Relaxed structures from a DFT study of CH3CNCH2 adsorbed on Al/Ir-terminated IrAl(110)

They can include metastable forms and reference structures, such as a clean host or a free molecule. Learned potentials proposed many of the starting structures, and made any amorphous part.

A slab (Al32C3H5Ir32N), relaxed in rev-vdW-DF2 with the first 32 atoms held:
73
Lattice="10.4141 0 0 -3.4714 9.8185 0 0 0 22.5" pbc="T T F"
Ir 0.868 1.227 6
Al 3.471 1.227 6
Ir 6.075 1.227 6
Al 8.678 1.227 6
Al 0 3.682 6
Ir 2.603 3.682 6
Al 5.207 3.682 6
Ir 7.81 3.682 6
Ir -0.868 6.136 6
Al 1.736 6.136 6
Ir 4.339 6.136 6
Al 6.943 6.136 6
Al -1.736 8.591 6
Ir 0.868 8.591 6
Al 3.471 8.591 6
Ir 6.075 8.591 6
Al 0 0 8.126
Ir 2.603 0 8.126
Al 5.207 0 8.126
Ir 7.81 0 8.126
Ir -0.868 2.455 8.126
Al 1.736 2.455 8.126
Ir 4.339 2.455 8.126
Al 6.943 2.455 8.126
Al -1.736 4.909 8.126
Ir 0.868 4.909 8.126
Al 3.471 4.909 8.126
Ir 6.075 4.909 8.126
Ir -2.603 7.364 8.126
Al 0 7.364 8.126
Ir 2.603 7.364 8.126
Al 5.207 7.364 8.126
Ir 0.869 1.226 10.198
Ir 6.074 1.23 10.189
Ir 2.577 3.703 10.193
Ir 7.81 3.686 10.197
Ir 4.333 6.143 10.201
Ir 0.872 8.599 10.18
Ir 6.104 8.572 10.202
Al 3.47 1.243 10.258
Al 8.673 1.21 10.251
Al 0.011 3.69 10.325
Al 5.192 3.678 10.256
Ir -0.878 6.127 10.254
Al 1.738 6.129 10.303
Al 6.941 6.148 10.32
Al -1.747 8.59 10.298
Al 3.483 8.595 10.265
Ir 2.634 0.034 12.27
Ir 7.803 0.004 12.271
Ir 9.518 2.382 12.262
Ir 4.335 2.454 12.269
Ir 6.012 4.874 12.266
Al 0.047 7.402 12.32
Ir 2.619 7.407 12.284
Ir 0.944 4.871 12.42
Ir 7.73 7.425 12.436
Al 5.229 0.037 12.544
Al 1.74 2.449 12.504
Al 6.912 2.423 12.541
Al 8.59 4.784 12.468
Al 3.454 4.901 12.538
Al 5.186 7.378 12.536
Al 6.93 9.808 12.531
N -1.237 5.61 14.084
C -1.744 6.836 14.159
C 0.111 5.183 14.426
H 0.095 4.195 14.904
H 0.662 5.906 15.042
H -0.834 8.602 15.027
C -1.426 7.723 15.332
H -2.372 8.122 15.73
H -0.903 7.178 16.133

A slab (Al32C3H5Ir32N), relaxed in rev-vdW-DF2 with the first 32 atoms held:
73
Lattice="10.4141 0 0 -3.4714 9.8185 0 0 0 22.5" pbc="T T F"
Ir 0.868 1.227 6
Al 3.471 1.227 6
Ir 6.075 1.227 6
Al 8.678 1.227 6
Al 0 3.682 6
Ir 2.603 3.682 6
Al 5.207 3.682 6
Ir 7.81 3.682 6
Ir -0.868 6.136 6
Al 1.736 6.136 6
Ir 4.339 6.136 6
Al 6.943 6.136 6
Al -1.736 8.591 6
Ir 0.868 8.591 6
Al 3.471 8.591 6
Ir 6.075 8.591 6
Al 0 0 8.126
Ir 2.603 0 8.126
Al 5.207 0 8.126
Ir 7.81 0 8.126
Ir -0.868 2.455 8.126
Al 1.736 2.455 8.126
Ir 4.339 2.455 8.126
Al 6.943 2.455 8.126
Al -1.736 4.909 8.126
Ir 0.868 4.909 8.126
Al 3.471 4.909 8.126
Ir 6.075 4.909 8.126
Ir -2.603 7.364 8.126
Al 0 7.364 8.126
Ir 2.603 7.364 8.126
Al 5.207 7.364 8.126
Ir 0.87 1.226 10.197
Ir 6.072 1.228 10.196
Ir 2.605 3.679 10.196
Ir 7.785 3.697 10.203
Ir 4.362 6.117 10.203
Ir -0.893 6.158 10.207
Ir 0.866 8.592 10.197
Ir 6.101 8.575 10.206
Al 3.472 1.228 10.264
Al 8.678 1.228 10.262
Al -0.005 3.686 10.277
Al 5.201 3.673 10.302
Al 1.736 6.136 10.262
Al 6.942 6.136 10.334
Al -1.73 8.599 10.302
Al 3.476 8.587 10.277
Ir 2.627 0.03 12.283
Ir 7.823 0.014 12.27
Ir 4.32 2.426 12.286
Ir 9.533 2.443 12.271
Ir 0.879 4.924 12.271
Ir 2.596 7.347 12.271
Ir 6.083 4.918 12.414
Ir 7.799 7.346 12.428
Al 0.007 -0.001 12.481
Al 1.715 2.47 12.524
Al 6.932 2.452 12.487
Al -1.7 4.888 12.479
Al 3.475 4.898 12.487
Al -0.005 7.368 12.49
Al 5.175 7.388 12.48
Al 1.759 9.803 12.524
C 7.575 7.153 14.531
C 6.236 5.107 14.608
H 6.699 4.189 15
H 5.212 5.125 15.013
N 6.941 6.218 15.108
H -1.153 8.357 15.174
H -2.709 9.175 15.27
C -2.213 8.203 15.427
H -2.314 7.913 16.483

A slab (Al32C3H5Ir32N), relaxed in rev-vdW-DF2 with the first 32 atoms held:
73
Lattice="10.4141 0 0 -3.4714 9.8185 0 0 0 22.5" pbc="T T F"
Ir 0.868 1.227 6
Al 3.471 1.227 6
Ir 6.075 1.227 6
Al 8.678 1.227 6
Al 0 3.682 6
Ir 2.603 3.682 6
Al 5.207 3.682 6
Ir 7.81 3.682 6
Ir -0.868 6.136 6
Al 1.736 6.136 6
Ir 4.339 6.136 6
Al 6.943 6.136 6
Al -1.736 8.591 6
Ir 0.868 8.591 6
Al 3.471 8.591 6
Ir 6.075 8.591 6
Al 0 0 8.126
Ir 2.603 0 8.126
Al 5.207 0 8.126
Ir 7.81 0 8.126
Ir -0.868 2.455 8.126
Al 1.736 2.455 8.126
Ir 4.339 2.455 8.126
Al 6.943 2.455 8.126
Al -1.736 4.909 8.126
Ir 0.868 4.909 8.126
Al 3.471 4.909 8.126
Ir 6.075 4.909 8.126
Ir -2.603 7.364 8.126
Al 0 7.364 8.126
Ir 2.603 7.364 8.126
Al 5.207 7.364 8.126
Ir 0.869 1.229 10.202
Ir 6.043 1.263 10.24
Ir 2.635 3.646 10.238
Ir 7.765 3.711 10.229
Ir -0.872 6.142 10.196
Ir 4.374 6.123 10.209
Ir 0.857 8.593 10.189
Al 3.465 8.585 10.244
Ir 6.075 8.598 10.201
Al 3.459 1.212 10.308
Al 8.675 1.23 10.283
Al -0.01 3.679 10.255
Al 5.206 3.69 10.276
Al 1.735 6.131 10.275
Al 6.959 6.177 10.265
Al -1.742 8.594 10.257
Ir -0.871 2.487 12.277
Ir 0.827 4.894 12.273
Ir -2.587 7.402 12.289
Ir 2.598 7.377 12.266
Ir -0.91 9.772 12.29
Ir 4.305 9.764 12.267
Ir 4.277 2.506 12.442
Ir 5.994 4.945 12.37
Al 1.698 9.765 12.414
Al 10.371 0.022 12.533
Al 7.045 2.319 12.546
Al 1.69 2.435 12.523
Al -1.744 4.931 12.463
Al 3.366 4.972 12.462
Al 0.007 7.344 12.543
Al 5.2 7.377 12.518
N 5.753 2.828 14.068
C 6.076 4.19 14.146
C 4.585 2.29 14.598
H 4.628 1.243 14.905
H 3.988 2.95 15.235
C 6.397 4.717 15.501
H 6.623 5.788 15.458
H 7.271 4.177 15.909
H 5.559 4.538 16.198

A slab (Al32C3H5Ir32N), relaxed in rev-vdW-DF2 with the first 32 atoms held:
73
Lattice="10.4141 0 0 -3.4714 9.8185 0 0 0 22.5" pbc="T T F"
Ir 0.868 1.227 6
Al 3.471 1.227 6
Ir 6.075 1.227 6
Al 8.678 1.227 6
Al 0 3.682 6
Ir 2.603 3.682 6
Al 5.207 3.682 6
Ir 7.81 3.682 6
Ir -0.868 6.136 6
Al 1.736 6.136 6
Ir 4.339 6.136 6
Al 6.943 6.136 6
Al -1.736 8.591 6
Ir 0.868 8.591 6
Al 3.471 8.591 6
Ir 6.075 8.591 6
Al 0 0 8.126
Ir 2.603 0 8.126
Al 5.207 0 8.126
Ir 7.81 0 8.126
Ir -0.868 2.455 8.126
Al 1.736 2.455 8.126
Ir 4.339 2.455 8.126
Al 6.943 2.455 8.126
Al -1.736 4.909 8.126
Ir 0.868 4.909 8.126
Al 3.471 4.909 8.126
Ir 6.075 4.909 8.126
Ir -2.603 7.364 8.126
Al 0 7.364 8.126
Ir 2.603 7.364 8.126
Al 5.207 7.364 8.126
Ir 0.876 1.224 10.201
Ir 6.078 1.228 10.189
Ir 2.576 3.703 10.202
Ir 7.814 3.683 10.197
Ir 4.338 6.137 10.198
Ir 0.873 8.597 10.18
Ir 6.104 8.573 10.193
Al 3.471 1.24 10.265
Al 8.68 1.212 10.256
Al 0.012 3.685 10.32
Al 5.193 3.671 10.252
Ir -0.874 6.124 10.254
Al 1.738 6.126 10.298
Al 6.946 6.149 10.325
Al -1.744 8.591 10.304
Al 3.486 8.595 10.258
Ir 2.639 0.03 12.284
Ir 4.345 2.448 12.272
Ir 9.534 2.384 12.266
Ir 6.016 4.858 12.262
Al 0.02 7.421 12.321
Ir 2.626 7.404 12.27
Ir 4.34 9.814 12.269
Ir 0.953 4.854 12.435
Ir 7.748 7.422 12.419
Al 5.235 0.033 12.545
Al 1.756 2.44 12.535
Al 6.923 2.416 12.542
Al 8.59 4.785 12.469
Al 3.466 4.894 12.531
Al 5.2 7.367 12.503
Al 6.94 9.8 12.539
N -1.24 5.614 14.084
C 0.085 5.546 14.157
C -2.093 6.743 14.425
H 7.396 6.401 14.906
H 1.489 6.956 15.023
H -1.593 7.505 15.037
C 0.817 6.137 15.331
H 1.469 5.357 15.757
H 0.13 6.491 16.114

A slab (Al32C3H5Ir32N), relaxed in rev-vdW-DF2 with the first 32 atoms held:
73
Lattice="10.4141 0 0 -3.4714 9.8185 0 0 0 22.5" pbc="T T F"
Ir 0.868 1.227 6
Al 3.471 1.227 6
Ir 6.075 1.227 6
Al 8.678 1.227 6
Al 0 3.682 6
Ir 2.603 3.682 6
Al 5.207 3.682 6
Ir 7.81 3.682 6
Ir -0.868 6.136 6
Al 1.736 6.136 6
Ir 4.339 6.136 6
Al 6.943 6.136 6
Al -1.736 8.591 6
Ir 0.868 8.591 6
Al 3.471 8.591 6
Ir 6.075 8.591 6
Al 0 0 8.126
Ir 2.603 0 8.126
Al 5.207 0 8.126
Ir 7.81 0 8.126
Ir -0.868 2.455 8.126
Al 1.736 2.455 8.126
Ir 4.339 2.455 8.126
Al 6.943 2.455 8.126
Al -1.736 4.909 8.126
Ir 0.868 4.909 8.126
Al 3.471 4.909 8.126
Ir 6.075 4.909 8.126
Ir -2.603 7.364 8.126
Al 0 7.364 8.126
Ir 2.603 7.364 8.126
Al 5.207 7.364 8.126
Ir 0.842 1.242 10.203
Ir 6.076 1.225 10.195
Ir 2.579 3.703 10.206
Ir 7.834 3.662 10.203
Ir -0.841 6.12 10.206
Ir 4.338 6.137 10.197
Ir 0.87 8.59 10.197
Ir 6.072 8.592 10.196
Al 3.466 1.231 10.277
Al 8.672 1.218 10.302
Al 0 3.681 10.335
Al 5.208 3.682 10.262
Al 1.742 6.145 10.302
Al 6.947 6.133 10.277
Al -1.736 8.592 10.262
Al 3.472 8.592 10.264
Ir 4.35 2.47 12.27
Ir 6.068 4.892 12.271
Ir -2.591 7.378 12.27
Ir 2.627 7.394 12.283
Ir -0.881 9.806 12.271
Ir 4.319 9.789 12.286
Ir -0.86 2.463 12.415
Ir 0.856 4.891 12.428
Al 5.186 0.015 12.524
Al 1.771 2.433 12.48
Al 6.946 2.443 12.487
Al 3.467 4.914 12.488
Al 8.647 4.934 12.48
Al 5.23 7.348 12.524
Al 0.007 7.362 12.483
Al 6.932 9.816 12.487
C 0.661 4.679 14.533
C -0.721 2.661 14.608
H -0.288 1.73 15.005
H 8.669 2.712 15.008
N 0.015 3.752 15.108
H 2.403 5.781 15.197
H 0.904 6.701 15.251
C 1.33 5.7 15.43
H 1.194 5.428 16.486
